Relaxed structures: Ca3SiSe

In Ca3SiSe, every Ca atom was replaced by Mg or Zn. Each began in the structure of Ca3SiSe, and the atoms and the lattice relaxed within its symmetry.

Ca3SiSe (P3m1), unstable to distortion according to a learned potential, relaxed in r2SCAN (VASP):
{"group": "P3m1", "cell": {"a": 4.701, "c": 7.516}, "sites": [["Ca", "1b", "1/3", "2/3", 0.4951], ["Ca", "1c", "2/3", "1/3", 0.1936], ["Ca", "1c", "2/3", "1/3", 0.7305], ["Se", "1b", "1/3", "2/3", 0.9132], ["Si", "1a", 0, 0, 0.42]]}

Ca3SiSe (P3m1), unstable to distortion according to a learned potential, relaxed in PBEsol (GPAW):
{"group": "P3m1", "cell": {"a": 4.669, "c": 7.36}, "sites": [["Ca", "1b", "1/3", "2/3", 0.4919], ["Ca", "1c", "2/3", "1/3", 0.1914], ["Ca", "1c", "2/3", "1/3", 0.7285], ["Se", "1b", "1/3", "2/3", 0.918], ["Si", "1a", 0, 0, 0.4225]]}

Ca3SiSe (P3m1), unstable to distortion according to a learned potential, relaxed in BLYP (VASP):
{"group": "P3m1", "cell": {"a": 4.758, "c": 7.917}, "sites": [["Ca", "1b", "1/3", "2/3", 0.4967], ["Ca", "1c", "2/3", "1/3", 0.2079], ["Ca", "1c", "2/3", "1/3", 0.7429], ["Se", "1b", "1/3", "2/3", 0.8966], ["Si", "1a", 0, 0, 0.4081]]}

Ca3SiSe (P3m1), unstable to distortion according to a learned potential, relaxed in LDA (CP2K):
{"group": "P3m1", "cell": {"a": 4.611, "c": 7.325}, "sites": [["Ca", "1b", "1/3", "2/3", 0.4945], ["Ca", "1c", "2/3", "1/3", 0.1888], ["Ca", "1c", "2/3", "1/3", 0.7304], ["Se", "1b", "1/3", "2/3", 0.9184], ["Si", "1a", 0, 0, 0.4202]]}

Mg3SiSe (P3m1), unstable to distortion according to a learned potential, relaxed in PBEsol (GPAW):
{"group": "P3m1", "cell": {"a": 4.252, "c": 6.741}, "sites": [["Mg", "1b", "1/3", "2/3", 0.4911], ["Mg", "1c", "2/3", "1/3", 0.2073], ["Mg", "1c", "2/3", "1/3", 0.7293], ["Se", "1b", "1/3", "2/3", 0.9152], ["Si", "1a", 0, 0, 0.4094]]}

Mg3SiSe (P3m1), unstable to distortion according to a learned potential, relaxed in LDA (CP2K):
{"group": "P3m1", "cell": {"a": 4.214, "c": 6.913}, "sites": [["Mg", "1b", "1/3", "2/3", 0.4945], ["Mg", "1c", "2/3", "1/3", 0.2062], ["Mg", "1c", "2/3", "1/3", 0.7385], ["Se", "1b", "1/3", "2/3", 0.9125], ["Si", "1a", 0, 0, 0.4006]]}

Zn3SiSe (P3m1), relaxed in PBEsol (GPAW):
{"group": "P3m1", "cell": {"a": 4.023, "c": 6.841}, "sites": [["Se", "1b", "1/3", "2/3", 0.8735], ["Si", "1a", 0, 0, 0.2882], ["Zn", "1b", "1/3", "2/3", 0.4975], ["Zn", "1c", "2/3", "1/3", 0.348], ["Zn", "1c", "2/3", "1/3", 0.7451]]}

Zn3SiSe (P3m1), relaxed in LDA (CP2K):
{"group": "P3m1", "cell": {"a": 3.978, "c": 6.772}, "sites": [["Se", "1b", "1/3", "2/3", 0.8765], ["Si", "1a", 0, 0, 0.2812], ["Zn", "1b", "1/3", "2/3", 0.4982], ["Zn", "1c", "2/3", "1/3", 0.3525], ["Zn", "1c", "2/3", "1/3", 0.7439]]}
